Relaxed crystal structures

LuC8 (P6/mmm), relaxed in r2SCAN:
{"group": "P6/mmm", "cell": {"a": 4.999, "c": 4.141}, "sites": [["Lu", "1a", 0, 0, 0], ["C", "6m", 0.1683, 0.3366, 0.5], ["C", "2d", "1/3", "2/3", 0.5]]}

Zr3C2N (P63/mmc), relaxed in r2SCAN:
{"group": "P6_3/mmc", "cell": {"a": 3.292, "c": 16.568}, "sites": [["Zr", "2a", 0, 0, 0], ["Zr", "4f", "1/3", "2/3", 0.1605], ["C", "4f", "1/3", "2/3", 0.5849], ["N", "2b", 0, 0, 0.25]]}

ZrN (P63/mmc), no spin, relaxed in r2SCAN:
{"group": "P6_3/mmc", "cell": {"a": 3.223, "c": 16.292}, "sites": [["Zr", "2a", 0, 0, 0], ["Zr", "4f", "1/3", "2/3", 0.1618], ["N", "4f", "1/3", "2/3", 0.5822], ["N", "2b", 0, 0, 0.25]]}

Zr2CN (P4/mmm), no spin, relaxed in r2SCAN:
{"group": "P4/mmm", "cell": {"a": 3.289, "c": 4.642}, "sites": [["Zr", "1a", 0, 0, 0], ["Zr", "1d", 0.5, 0.5, 0.5], ["C", "1b", 0, 0, 0.5], ["N", "1c", 0.5, 0.5, 0]]}
